Relaxed structures from a DFT study of a neutral O atom on N's site in H-covered GaN(0001)

They can include metastable forms and reference structures, such as a clean host or a free molecule. Learned potentials proposed many of the starting structures, and made any amorphous part.

A slab (B3F9Ga60H18N59O, net moment 1 μB), relaxed in r2SCAN+rVV10 with the first 45 atoms held:
150
Lattice="11.0051 0 0 -5.5026 9.5307 0 0 0 27.5" pbc="T T F"
F 0.544 0.077 6
F 2.546 1.078 6
F 7.915 2.021 6
F 6.047 3.254 6
F 8.049 4.255 6
F 2.412 5.198 6
F 0.545 6.431 6
F 2.546 7.432 6
F -3.091 8.375 6
B 1.834 0 6.457
B 7.337 3.177 6.457
B 1.834 6.354 6.457
H 7.337 0 6.987
H -0.917 1.588 6.987
H 4.586 1.588 6.987
H 1.834 3.177 6.987
H -0.917 4.765 6.987
H 4.585 4.765 6.987
H -3.668 6.354 6.987
H -0.917 7.942 6.987
H 4.585 7.942 6.987
N 1.834 0 7.997
N 7.337 0 7.997
N -0.917 1.588 7.997
N 4.586 1.588 7.997
N 1.834 3.177 7.997
N 7.337 3.177 7.997
N -0.917 4.765 7.997
N 4.585 4.765 7.997
N -3.668 6.354 7.997
N 1.834 6.354 7.997
N -0.917 7.942 7.997
N 4.585 7.942 7.997
Ga 3.668 0 8.635
Ga 9.171 0 8.635
Ga 0.917 1.588 8.635
Ga 6.42 1.588 8.635
Ga -1.834 3.177 8.635
Ga 3.668 3.177 8.635
Ga 0.917 4.765 8.635
Ga 6.42 4.765 8.635
Ga -1.834 6.354 8.635
Ga 3.668 6.354 8.635
Ga -4.585 7.942 8.635
Ga 0.917 7.942 8.635
N 3.675 0 10.576
N 9.172 0 10.571
N 0.913 1.594 10.577
N 6.417 1.583 10.578
N -1.827 3.177 10.578
N 3.669 3.177 10.57
N 0.913 4.761 10.579
N 6.416 4.77 10.579
N -1.834 6.353 10.569
N 3.675 6.354 10.578
N 0.914 7.947 10.577
N 6.416 7.936 10.577
Ga 1.834 0 11.212
Ga -0.917 1.591 11.232
Ga 4.586 1.586 11.229
Ga 1.832 3.176 11.226
Ga 7.339 3.177 11.214
Ga -0.918 4.764 11.232
Ga 4.585 4.768 11.231
Ga -3.669 6.354 11.228
Ga 1.835 6.354 11.216
Ga -0.917 7.943 11.228
Ga 4.587 7.94 11.232
Ga 1.833 9.529 11.226
N -0.918 1.59 13.174
N 4.584 1.588 13.171
N 1.835 3.175 13.164
N 7.34 3.177 13.165
N -0.92 4.766 13.174
N 4.583 4.767 13.174
N -3.666 6.355 13.166
N 1.836 6.355 13.165
N -0.919 7.942 13.166
N 4.586 7.941 13.174
N -3.667 9.53 13.157
N 1.835 9.529 13.164
Ga 9.168 -0.001 13.813
Ga 0.923 1.584 13.815
Ga 6.424 1.587 13.804
Ga -1.834 3.177 13.826
Ga 3.664 3.178 13.809
Ga 0.919 4.764 13.808
Ga 6.424 4.769 13.809
Ga -1.836 6.358 13.822
Ga 3.666 6.356 13.827
Ga -4.58 7.944 13.817
Ga 0.913 7.943 13.815
Ga -1.839 9.525 13.816
N 6.419 1.582 15.75
N 0.92 4.76 15.746
N 6.422 4.769 15.75
N 3.662 9.53 15.749
N 0.928 1.584 15.751
N -1.834 3.177 15.786
N 3.663 3.173 15.753
N -1.838 6.364 15.756
N 3.668 6.354 15.786
N -4.574 7.945 15.753
N 0.909 7.949 15.751
N -1.836 9.529 15.762
Ga 4.584 1.585 16.333
Ga 1.837 -0.001 16.439
Ga -0.895 1.559 16.392
Ga 1.828 3.172 16.431
Ga 7.307 3.177 16.39
Ga 4.601 4.74 16.389
Ga -0.904 4.799 16.392
Ga -3.666 6.358 16.443
Ga 1.798 6.358 16.392
Ga -0.919 7.944 16.439
Ga 4.609 7.97 16.392
Ga 1.833 9.523 16.431
N 7.32 0.004 18.345
O 4.609 1.629 18.256
N 10.098 1.563 18.347
N 1.845 3.164 18.345
N 1.807 6.349 18.347
N 1.825 0.002 18.36
N 7.306 3.171 18.354
N 4.596 4.736 18.354
N -0.901 4.779 18.35
N 7.334 6.349 18.353
N -0.911 7.936 18.359
N 4.59 7.962 18.35
Ga -1.829 3.173 18.621
Ga 3.662 6.356 18.621
Ga 0.935 1.585 19.112
Ga 6.459 1.563 19.092
Ga 3.627 3.198 19.091
Ga 0.929 4.74 19.103
Ga 6.436 4.793 19.116
Ga -1.851 6.361 19.106
Ga -4.571 7.932 19.107
Ga 0.906 7.956 19.112
Ga -1.868 9.471 19.11
Ga 3.641 9.529 19.102
H 9.148 0.016 20.649
H 6.21 1.602 20.609
H 3.785 3.002 20.608
H 0.943 4.754 20.65
H 0.878 1.621 20.657
H 6.407 4.743 20.661
H -1.833 6.315 20.654
H 0.965 7.925 20.657
H 6.386 7.924 20.654

A slab (B3F9Ga60H18N59O, net moment 1 μB), relaxed in r2SCAN+rVV10 with the first 45 atoms held:
150
Lattice="11.0051 0 0 -5.5026 9.5307 0 0 0 27.5" pbc="T T F"
F 0.544 0.077 6
F 2.546 1.078 6
F 7.915 2.021 6
F 6.047 3.254 6
F 8.049 4.255 6
F 2.412 5.198 6
F 0.545 6.431 6
F 2.546 7.432 6
F -3.091 8.375 6
B 1.834 0 6.457
B 7.337 3.177 6.457
B 1.834 6.354 6.457
H 7.337 0 6.987
H -0.917 1.588 6.987
H 4.586 1.588 6.987
H 1.834 3.177 6.987
H -0.917 4.765 6.987
H 4.585 4.765 6.987
H -3.668 6.354 6.987
H -0.917 7.942 6.987
H 4.585 7.942 6.987
N 1.834 0 7.997
N 7.337 0 7.997
N -0.917 1.588 7.997
N 4.586 1.588 7.997
N 1.834 3.177 7.997
N 7.337 3.177 7.997
N -0.917 4.765 7.997
N 4.585 4.765 7.997
N -3.668 6.354 7.997
N 1.834 6.354 7.997
N -0.917 7.942 7.997
N 4.585 7.942 7.997
Ga 3.668 0 8.635
Ga 9.171 0 8.635
Ga 0.917 1.588 8.635
Ga 6.42 1.588 8.635
Ga -1.834 3.177 8.635
Ga 3.668 3.177 8.635
Ga 0.917 4.765 8.635
Ga 6.42 4.765 8.635
Ga -1.834 6.354 8.635
Ga 3.668 6.354 8.635
Ga -4.585 7.942 8.635
Ga 0.917 7.942 8.635
N 3.675 0 10.578
N 9.171 0 10.569
N 0.913 1.593 10.58
N 6.416 1.584 10.579
N -1.828 3.177 10.578
N 3.669 3.176 10.57
N 0.913 4.76 10.578
N 6.416 4.77 10.577
N -1.833 6.354 10.571
N 3.675 6.354 10.575
N 0.913 7.948 10.577
N 6.417 7.937 10.577
Ga 7.336 -0.001 11.227
Ga -0.919 1.59 11.231
Ga 4.586 1.586 11.231
Ga 1.833 3.177 11.227
Ga 7.337 3.178 11.215
Ga -0.917 4.763 11.231
Ga 4.586 4.769 11.228
Ga 1.836 6.355 11.212
Ga 7.335 6.354 11.227
Ga -0.916 7.945 11.232
Ga 4.586 7.94 11.229
Ga -3.667 9.529 11.215
N 4.584 1.588 13.175
N 10.084 1.588 13.174
N 1.837 3.179 13.17
N 7.338 3.178 13.165
N -0.919 4.765 13.175
N 4.585 4.767 13.166
N -3.669 6.354 13.164
N 1.837 6.355 13.157
N -0.917 7.943 13.174
N 4.584 7.941 13.165
N -3.666 9.528 13.166
N 1.836 9.529 13.164
Ga 0.917 1.586 13.798
Ga 6.426 1.585 13.809
Ga 3.673 3.183 13.811
Ga 9.168 3.177 13.825
Ga 0.921 4.774 13.806
Ga 6.418 4.768 13.816
Ga -1.841 6.356 13.813
Ga 3.667 6.355 13.824
Ga 0.923 7.941 13.816
Ga 6.415 7.938 13.815
Ga -1.835 9.529 13.825
Ga 3.666 9.523 13.82
N 0.919 1.591 15.748
N 6.424 1.584 15.747
N 3.669 0 15.785
N -1.835 3.177 15.784
N 3.667 3.186 15.757
N 0.926 4.769 15.754
N 6.413 4.773 15.752
N -1.84 6.354 15.75
N 3.668 6.354 15.76
N 0.928 7.94 15.752
N 6.413 7.935 15.751
N 3.665 9.521 15.754
Ga 1.836 3.18 16.34
Ga 4.603 1.615 16.386
Ga 10.094 1.555 16.384
Ga 7.3 3.183 16.393
Ga -0.902 4.794 16.385
Ga 4.586 4.78 16.436
Ga 1.846 6.361 16.436
Ga 7.331 6.354 16.439
Ga -0.893 7.913 16.393
Ga 4.582 7.936 16.442
Ga -3.7 9.519 16.385
Ga 1.837 9.526 16.439
N 1.813 0.023 18.343
N -0.887 1.582 18.343
N 4.59 1.613 18.345
O 1.832 3.174 18.274
N -0.898 4.78 18.345
N -0.911 7.922 18.35
N 7.316 3.172 18.35
N 4.583 4.745 18.355
N 1.818 6.34 18.355
N 7.333 6.355 18.353
N 4.594 7.956 18.359
N 1.837 9.528 18.353
Ga 9.167 3.178 18.626
Ga -1.832 9.528 18.625
Ga 0.903 1.562 19.098
Ga 6.444 1.56 19.105
Ga 3.727 3.197 19.103
Ga 0.905 4.825 19.103
Ga 6.414 4.787 19.106
Ga -1.87 6.361 19.104
Ga 3.672 6.358 19.109
Ga 0.939 7.947 19.106
Ga 6.403 7.917 19.106
Ga 3.655 9.503 19.105
H 9.193 0.085 20.65
H 1.022 1.77 20.614
H 3.437 3.112 20.609
H 0.977 4.532 20.61
H -1.801 6.329 20.65
H 6.382 1.604 20.651
H 6.441 4.73 20.653
H 0.876 7.943 20.653
H -4.522 8.004 20.65

A slab (B3F9Ga60H18N59O, net moment 1 μB), relaxed in r2SCAN+rVV10 with the first 45 atoms held:
150
Lattice="11.0051 0 0 -5.5026 9.5307 0 0 0 27.5" pbc="T T F"
F 0.544 0.077 6
F 2.546 1.078 6
F 7.915 2.021 6
F 6.047 3.254 6
F 8.049 4.255 6
F 2.412 5.198 6
F 0.545 6.431 6
F 2.546 7.432 6
F -3.091 8.375 6
B 1.834 0 6.457
B 7.337 3.177 6.457
B 1.834 6.354 6.457
H 7.337 0 6.987
H -0.917 1.588 6.987
H 4.586 1.588 6.987
H 1.834 3.177 6.987
H -0.917 4.765 6.987
H 4.585 4.765 6.987
H -3.668 6.354 6.987
H -0.917 7.942 6.987
H 4.585 7.942 6.987
N 1.834 0 7.997
N 7.337 0 7.997
N -0.917 1.588 7.997
N 4.586 1.588 7.997
N 1.834 3.177 7.997
N 7.337 3.177 7.997
N -0.917 4.765 7.997
N 4.585 4.765 7.997
N -3.668 6.354 7.997
N 1.834 6.354 7.997
N -0.917 7.942 7.997
N 4.585 7.942 7.997
Ga 3.668 0 8.635
Ga 9.171 0 8.635
Ga 0.917 1.588 8.635
Ga 6.42 1.588 8.635
Ga -1.834 3.177 8.635
Ga 3.668 3.177 8.635
Ga 0.917 4.765 8.635
Ga 6.42 4.765 8.635
Ga -1.834 6.354 8.635
Ga 3.668 6.354 8.635
Ga -4.585 7.942 8.635
Ga 0.917 7.942 8.635
N 3.675 0 10.575
N 9.172 0 10.571
N 0.913 1.594 10.578
N 6.417 1.583 10.577
N -1.828 3.177 10.578
N 3.669 3.177 10.57
N 0.913 4.761 10.58
N 6.416 4.77 10.579
N -1.834 6.353 10.569
N 3.675 6.354 10.578
N 0.914 7.947 10.577
N 6.416 7.937 10.577
Ga 7.335 0 11.227
Ga -0.917 1.591 11.231
Ga 4.586 1.585 11.228
Ga 1.833 3.176 11.227
Ga 7.337 3.176 11.216
Ga -0.919 4.764 11.231
Ga 4.586 4.768 11.231
Ga -3.67 6.354 11.227
Ga 1.836 6.356 11.215
Ga -0.917 7.944 11.229
Ga 4.587 7.94 11.232
Ga -3.667 9.53 11.212
N 7.336 0 13.164
N 4.585 1.587 13.166
N 10.086 1.589 13.175
N 1.837 3.175 13.17
N 7.339 3.176 13.165
N -0.921 4.766 13.174
N 4.584 4.766 13.175
N -3.666 6.356 13.164
N 1.836 6.357 13.166
N -0.919 7.943 13.165
N 4.585 7.941 13.174
N -3.666 9.529 13.158
Ga 0.921 1.58 13.806
Ga 6.418 1.586 13.816
Ga 3.674 3.171 13.811
Ga 9.168 3.177 13.825
Ga 0.917 4.768 13.798
Ga 6.426 4.768 13.809
Ga -1.837 6.362 13.82
Ga 3.668 6.355 13.825
Ga -4.579 7.944 13.816
Ga 0.913 7.947 13.815
Ga -1.835 9.53 13.825
Ga 3.662 9.529 13.813
N 0.919 4.763 15.748
N 6.424 4.77 15.747
N 3.668 0 15.76
N 9.165 0 15.75
N 0.926 1.584 15.754
N 6.413 1.581 15.752
N -1.835 3.177 15.785
N 3.667 3.167 15.757
N -1.837 6.364 15.754
N 3.669 6.354 15.785
N -4.575 7.945 15.752
N 0.91 7.95 15.751
Ga 1.836 3.173 16.34
Ga 7.331 0 16.439
Ga 4.586 1.574 16.436
Ga 10.103 1.56 16.386
Ga 7.3 3.171 16.394
Ga 4.603 4.739 16.386
Ga -0.911 4.799 16.384
Ga -3.666 6.359 16.439
Ga 1.802 6.366 16.385
Ga -0.92 7.949 16.443
Ga 4.609 7.971 16.393
Ga -3.657 9.524 16.436
N -0.898 1.574 18.345
O 1.832 3.179 18.274
N 4.59 4.741 18.345
N -0.887 4.772 18.343
N 1.814 6.331 18.343
N 4.592 7.962 18.35
N 1.817 0.013 18.355
N 7.334 -0.001 18.353
N 4.583 1.61 18.355
N 7.316 3.182 18.35
N -3.666 6.356 18.353
N -0.909 7.929 18.359
Ga 9.168 3.177 18.625
Ga 3.671 6.357 18.626
Ga 0.906 1.53 19.103
Ga 6.415 1.567 19.106
Ga 3.727 3.157 19.103
Ga 0.902 4.791 19.098
Ga 6.444 4.794 19.106
Ga -1.848 6.382 19.106
Ga -4.564 7.937 19.106
Ga 0.9 7.968 19.106
Ga -1.83 9.526 19.113
Ga 3.633 9.524 19.105
H 0.978 1.822 20.61
H 3.436 3.242 20.609
H 1.022 4.585 20.615
H -1.812 6.269 20.65
H 9.205 0.025 20.65
H 6.442 1.623 20.653
H 6.382 4.749 20.651
H 0.981 7.881 20.65
H 6.379 7.94 20.653

A slab (B3F9Ga60H18N59O, net moment 1 μB), relaxed in r2SCAN+rVV10 with the first 45 atoms held:
150
Lattice="11.0051 0 0 -5.5026 9.5307 0 0 0 27.5" pbc="T T F"
F 0.544 0.077 6
F 2.546 1.078 6
F 7.915 2.021 6
F 6.047 3.254 6
F 8.049 4.255 6
F 2.412 5.198 6
F 0.545 6.431 6
F 2.546 7.432 6
F -3.091 8.375 6
B 1.834 0 6.457
B 7.337 3.177 6.457
B 1.834 6.354 6.457
H 7.337 0 6.987
H -0.917 1.588 6.987
H 4.586 1.588 6.987
H 1.834 3.177 6.987
H -0.917 4.765 6.987
H 4.585 4.765 6.987
H -3.668 6.354 6.987
H -0.917 7.942 6.987
H 4.585 7.942 6.987
N 1.834 0 7.997
N 7.337 0 7.997
N -0.917 1.588 7.997
N 4.586 1.588 7.997
N 1.834 3.177 7.997
N 7.337 3.177 7.997
N -0.917 4.765 7.997
N 4.585 4.765 7.997
N -3.668 6.354 7.997
N 1.834 6.354 7.997
N -0.917 7.942 7.997
N 4.585 7.942 7.997
Ga 3.668 0 8.635
Ga 9.171 0 8.635
Ga 0.917 1.588 8.635
Ga 6.42 1.588 8.635
Ga -1.834 3.177 8.635
Ga 3.668 3.177 8.635
Ga 0.917 4.765 8.635
Ga 6.42 4.765 8.635
Ga -1.834 6.354 8.635
Ga 3.668 6.354 8.635
Ga -4.585 7.942 8.635
Ga 0.917 7.942 8.635
N 3.675 0.001 10.579
N 9.171 0 10.568
N 0.913 1.594 10.58
N 6.416 1.584 10.58
N -1.828 3.177 10.576
N 3.669 3.176 10.575
N 0.913 4.759 10.578
N 6.416 4.771 10.578
N -1.833 6.354 10.569
N 3.675 6.353 10.576
N 0.913 7.947 10.575
N 6.417 7.937 10.575
Ga 4.587 1.583 11.229
Ga 10.086 1.59 11.232
Ga 1.829 3.177 11.225
Ga 7.339 3.178 11.215
Ga -0.918 4.763 11.232
Ga 4.588 4.771 11.227
Ga -3.669 6.355 11.228
Ga 1.835 6.355 11.213
Ga -0.915 7.943 11.232
Ga 4.587 7.941 11.23
Ga -3.669 9.528 11.215
Ga 1.834 9.529 11.228
N 7.338 -0.001 13.163
N 4.583 1.589 13.184
N 10.086 1.589 13.171
N 1.837 3.178 13.176
N 7.341 3.179 13.161
N -0.917 4.765 13.172
N 4.583 4.764 13.178
N -3.669 6.354 13.163
N 1.836 6.356 13.155
N -0.918 7.944 13.171
N 4.583 7.94 13.164
N -3.668 9.528 13.162
Ga 3.667 3.18 13.75
Ga 0.915 1.582 13.809
Ga 6.433 1.587 13.809
Ga -1.833 3.177 13.831
Ga 0.919 4.777 13.816
Ga 6.427 4.767 13.816
Ga -1.838 6.355 13.817
Ga 3.661 6.361 13.826
Ga 0.922 7.941 13.821
Ga 6.415 7.938 13.821
Ga -1.842 9.522 13.825
Ga 3.667 9.525 13.822
N 0.929 1.593 15.743
N 6.419 1.597 15.741
O 3.666 3.175 15.733
N 0.938 4.768 15.747
N 6.41 4.764 15.747
N -1.838 6.357 15.748
N 3.665 9.522 15.749
N 3.662 0.012 15.774
N -1.832 3.178 15.78
N 3.663 6.343 15.756
N 0.926 7.942 15.751
N 6.413 7.934 15.751
Ga 4.634 1.558 16.42
Ga 10.094 1.554 16.405
Ga 7.312 3.184 16.414
Ga -0.9 4.796 16.406
Ga -0.893 7.914 16.409
Ga -3.707 9.519 16.413
Ga 1.753 3.181 16.471
Ga 4.626 4.843 16.475
Ga -3.667 6.36 16.453
Ga 1.838 6.361 16.462
Ga 4.583 7.942 16.454
Ga 1.841 9.523 16.451
N -0.897 1.572 18.349
N 4.592 1.607 18.335
N 1.845 3.178 18.345
N 1.808 0.003 18.357
N 7.335 0.001 18.352
N 7.319 3.17 18.357
N 4.589 4.737 18.352
N -0.906 4.786 18.35
N 7.331 6.348 18.354
N 1.815 6.355 18.366
N -0.914 7.923 18.354
N 4.59 7.952 18.361
Ga -1.829 3.176 18.644
Ga -1.843 9.525 18.651
Ga 0.931 1.611 19.115
Ga 6.438 1.561 19.111
Ga 3.657 3.194 19.111
Ga 0.94 4.771 19.116
Ga 6.411 4.782 19.117
Ga -1.868 6.351 19.113
Ga 3.663 6.355 19.107
Ga 0.939 7.946 19.117
Ga 6.402 7.915 19.118
Ga 3.656 9.509 19.112
H 9.167 0.062 20.656
H 0.925 1.605 20.659
H 6.374 1.592 20.653
H 3.665 3.108 20.651
H 0.88 4.707 20.658
H 6.442 4.735 20.66
H -1.826 6.347 20.657
H -4.537 7.966 20.661
H 0.867 7.978 20.661

A slab (B3F9Ga60H18N59O, net moment 1 μB), relaxed in r2SCAN+rVV10 with the first 45 atoms held:
150
Lattice="11.0051 0 0 -5.5026 9.5307 0 0 0 27.5" pbc="T T F"
F 0.544 0.077 6
F 2.546 1.078 6
F 7.915 2.021 6
F 6.047 3.254 6
F 8.049 4.255 6
F 2.412 5.198 6
F 0.545 6.431 6
F 2.546 7.432 6
F -3.091 8.375 6
B 1.834 0 6.457
B 7.337 3.177 6.457
B 1.834 6.354 6.457
H 7.337 0 6.987
H -0.917 1.588 6.987
H 4.586 1.588 6.987
H 1.834 3.177 6.987
H -0.917 4.765 6.987
H 4.585 4.765 6.987
H -3.668 6.354 6.987
H -0.917 7.942 6.987
H 4.585 7.942 6.987
N 1.834 0 7.997
N 7.337 0 7.997
N -0.917 1.588 7.997
N 4.586 1.588 7.997
N 1.834 3.177 7.997
N 7.337 3.177 7.997
N -0.917 4.765 7.997
N 4.585 4.765 7.997
N -3.668 6.354 7.997
N 1.834 6.354 7.997
N -0.917 7.942 7.997
N 4.585 7.942 7.997
Ga 3.668 0 8.635
Ga 9.171 0 8.635
Ga 0.917 1.588 8.635
Ga 6.42 1.588 8.635
Ga -1.834 3.177 8.635
Ga 3.668 3.177 8.635
Ga 0.917 4.765 8.635
Ga 6.42 4.765 8.635
Ga -1.834 6.354 8.635
Ga 3.668 6.354 8.635
Ga -4.585 7.942 8.635
Ga 0.917 7.942 8.635
N 3.675 0 10.581
N 9.172 0 10.569
N 0.913 1.593 10.578
N 6.416 1.584 10.578
N -1.828 3.177 10.576
N 3.669 3.177 10.57
N 0.914 4.76 10.577
N 6.416 4.77 10.577
N -1.833 6.354 10.57
N 3.675 6.354 10.576
N 0.913 7.947 10.578
N 6.416 7.937 10.578
Ga 1.831 0 11.21
Ga 7.336 0 11.228
Ga -0.918 1.591 11.232
Ga 4.588 1.59 11.227
Ga 1.832 3.178 11.228
Ga 7.338 3.178 11.216
Ga -0.917 4.762 11.232
Ga 4.586 4.769 11.232
Ga 1.836 6.353 11.216
Ga 7.335 6.353 11.228
Ga -0.915 7.941 11.227
Ga 4.585 7.94 11.232
N 1.837 0 13.169
N 7.338 0 13.163
N -0.917 1.589 13.171
N 4.583 1.586 13.178
N 1.835 3.177 13.163
N 7.338 3.175 13.162
N -0.92 4.767 13.171
N 4.583 4.764 13.171
N -3.667 6.353 13.163
N 1.835 6.356 13.162
N -0.92 7.944 13.178
N 4.586 7.942 13.171
Ga 3.666 0 13.755
Ga 9.169 0 13.819
Ga 0.919 1.594 13.816
Ga 6.426 1.586 13.817
Ga 3.662 3.18 13.821
Ga 9.169 3.177 13.827
Ga 0.919 4.765 13.815
Ga 6.421 4.765 13.815
Ga -1.84 6.351 13.821
Ga 3.667 6.354 13.827
Ga 0.924 7.945 13.817
Ga 6.421 7.937 13.816
O 3.668 0 15.74
N 9.168 0 15.749
N 0.938 1.586 15.747
N 6.408 1.572 15.747
N 3.66 3.158 15.75
N 0.919 4.763 15.747
N 6.422 4.768 15.747
N -1.842 6.373 15.75
N -4.564 7.945 15.747
N 0.905 7.959 15.747
N -1.834 3.177 15.776
N 3.668 6.354 15.776
Ga -0.9 1.565 16.406
Ga 7.308 3.175 16.407
Ga 4.598 4.74 16.406
Ga -0.904 4.791 16.406
Ga 1.806 6.356 16.407
Ga 4.602 7.966 16.406
Ga 1.762 0 16.474
Ga 7.34 0 16.458
Ga 4.622 1.651 16.475
Ga 1.832 3.18 16.458
Ga 7.335 6.351 16.458
Ga -0.88 7.88 16.475
N 1.828 0 18.353
N 7.337 0 18.357
N -0.906 1.569 18.351
N 4.589 1.594 18.354
N 1.834 3.177 18.357
N 7.314 3.178 18.351
N 4.598 4.746 18.351
N -0.905 4.784 18.351
N -3.668 6.354 18.357
N 1.812 6.353 18.351
N -0.914 7.937 18.354
N 4.597 7.962 18.351
Ga -1.834 3.177 18.643
Ga 3.669 6.354 18.643
Ga 3.669 0 19.113
Ga 9.144 0 19.114
Ga 0.942 1.593 19.116
Ga 6.412 1.565 19.116
Ga 3.652 3.158 19.115
Ga 0.931 4.742 19.115
Ga 6.433 4.789 19.115
Ga -1.85 6.373 19.115
Ga -4.561 7.937 19.116
Ga 0.909 7.966 19.116
H 9.183 0 20.658
H 0.883 1.596 20.659
H 6.444 1.615 20.659
H 3.679 3.211 20.658
H 0.911 4.776 20.659
H 6.414 4.755 20.659
H -1.823 6.32 20.658
H 0.941 7.916 20.659
H 6.386 7.935 20.659

A slab (B3F9Ga60H18N59O), relaxed in r2SCAN+rVV10 with the first 45 atoms held:
150
Lattice="11.0051 0 0 -5.5026 9.5307 0 0 0 27.5" pbc="T T F"
F 0.544 0.077 6
F 2.546 1.078 6
F 7.915 2.021 6
F 6.047 3.254 6
F 8.049 4.255 6
F 2.412 5.198 6
F 0.545 6.431 6
F 2.546 7.432 6
F -3.091 8.375 6
B 1.834 0 6.457
B 7.337 3.177 6.457
B 1.834 6.354 6.457
H 7.337 0 6.987
H -0.917 1.588 6.987
H 4.586 1.588 6.987
H 1.834 3.177 6.987
H -0.917 4.765 6.987
H 4.585 4.765 6.987
H -3.668 6.354 6.987
H -0.917 7.942 6.987
H 4.585 7.942 6.987
N 1.834 0 7.997
N 7.337 0 7.997
N -0.917 1.588 7.997
N 4.586 1.588 7.997
N 1.834 3.177 7.997
N 7.337 3.177 7.997
N -0.917 4.765 7.997
N 4.585 4.765 7.997
N -3.668 6.354 7.997
N 1.834 6.354 7.997
N -0.917 7.942 7.997
N 4.585 7.942 7.997
Ga 3.668 0 8.635
Ga 9.171 0 8.635
Ga 0.917 1.588 8.635
Ga 6.42 1.588 8.635
Ga -1.834 3.177 8.635
Ga 3.668 3.177 8.635
Ga 0.917 4.765 8.635
Ga 6.42 4.765 8.635
Ga -1.834 6.354 8.635
Ga 3.668 6.354 8.635
Ga -4.585 7.942 8.635
Ga 0.917 7.942 8.635
N 3.675 0.001 10.592
N 9.171 0 10.572
N 0.911 1.593 10.58
N 6.416 1.584 10.592
N -1.829 3.177 10.579
N 3.669 3.177 10.583
N 0.914 4.759 10.58
N 6.416 4.771 10.58
N -1.833 6.355 10.572
N 3.675 6.352 10.579
N 0.913 7.945 10.58
N 6.417 7.938 10.58
Ga 1.827 0.001 11.219
Ga 4.585 1.587 11.168
Ga 10.085 1.591 11.237
Ga 1.824 3.176 11.229
Ga 7.342 3.185 11.218
Ga -0.917 4.763 11.234
Ga 4.59 4.775 11.234
Ga -3.668 6.356 11.232
Ga 1.836 6.352 11.221
Ga -0.913 7.937 11.234
Ga 4.586 7.94 11.234
Ga 1.837 9.522 11.229
N 1.842 0.009 13.171
O 4.584 1.588 13.175
N 10.085 1.59 13.181
N 1.839 3.169 13.17
N 7.331 3.178 13.171
N -0.919 4.765 13.178
N 4.589 4.759 13.179
N -3.666 6.356 13.172
N 1.838 6.353 13.172
N 4.585 7.941 13.178
N -0.914 7.952 13.179
N 1.828 9.529 13.17
Ga 0.913 1.59 13.833
Ga 6.496 1.587 13.85
Ga -1.829 3.18 13.844
Ga 0.914 4.768 13.827
Ga 6.426 4.773 13.833
Ga -1.838 6.348 13.831
Ga 3.666 6.361 13.844
Ga 0.923 7.938 13.833
Ga 6.418 7.937 13.827
Ga 3.672 9.528 13.831
Ga 3.628 3.24 13.854
Ga -1.871 9.469 13.867
N 3.67 0.003 15.794
N 0.917 1.591 15.768
N 6.415 1.584 15.761
N 3.667 3.17 15.764
N 9.167 3.175 15.798
N 0.92 4.758 15.764
N 6.423 4.77 15.767
N 3.669 6.35 15.798
N -1.838 6.355 15.767
N -4.582 7.939 15.764
N 0.92 7.943 15.768
N 3.661 9.529 15.766
Ga 1.8 0.001 16.428
Ga 4.599 1.61 16.427
Ga 10.098 1.563 16.423
Ga 7.31 3.183 16.427
Ga 4.604 4.745 16.426
Ga -0.903 4.788 16.421
Ga 1.808 6.349 16.423
Ga -0.899 7.913 16.427
Ga 4.599 7.965 16.421
Ga 1.826 3.174 16.466
Ga -3.667 6.356 16.463
Ga 1.836 9.523 16.466
N 1.813 0 18.38
N 7.336 0.001 18.372
N -0.905 1.568 18.378
N 4.597 1.608 18.374
N 1.835 3.177 18.372
N 7.314 3.176 18.378
N 4.596 4.745 18.378
N -0.905 4.786 18.376
N -3.668 6.354 18.372
N 1.811 6.354 18.378
N -0.906 7.924 18.379
N 4.598 7.963 18.376
Ga 3.668 -0.001 18.692
Ga -1.833 3.177 18.687
Ga 3.668 6.355 18.687
Ga 9.147 0 19.133
Ga 0.929 1.61 19.135
Ga 6.433 1.567 19.134
Ga 3.644 3.177 19.133
Ga 0.929 4.745 19.133
Ga 6.432 4.787 19.134
Ga -1.859 6.353 19.133
Ga 6.431 7.92 19.134
Ga 0.93 7.963 19.135
H 0.916 1.586 20.682
H 6.411 1.589 20.68
H 3.674 3.17 20.68
H 0.916 4.765 20.68
H 6.417 4.761 20.681
H -1.83 6.353 20.68
H -4.588 7.945 20.681
H 0.916 7.94 20.682
H 3.67 9.529 20.68
